Relaxed crystal structures

Dy6IrO12 (R-3), relaxed in r2SCAN:
{"group": "R-3", "cell": {"a": 9.747, "c": 9.312}, "sites": [["Dy", "18f", 0.0428, 0.255, 0.6436], ["Ir", "3a", 0, 0, 0], ["O", "18f", 0.0333, 0.2237, 0.401], ["O", "18f", 0.0409, 0.1861, 0.889]]}

Cs3Cr2Br9 (P63/mmc), relaxed in r2SCAN:
{"group": "P6_3/mmc", "cell": {"a": 7.617, "c": 19.043}, "sites": [["Cs", "2b", 0, 0, 0.25], ["Cs", "4f", "1/3", "2/3", 0.073], ["Cr", "4f", "1/3", "2/3", 0.662], ["Br", "6h", 0.5158, 0.0316, 0.25], ["Br", "12k", 0.1768, 0.3536, 0.5923]]}

MgMoF6 (R-3), relaxed in r2SCAN:
{"group": "R-3", "cell": {"a": 5.148, "c": 13.869}, "sites": [["Mg", "3a", 0, 0, 0], ["Mo", "3b", 0, 0, 0.5], ["F", "18f", 0.0039, 0.3915, 0.2507]]}
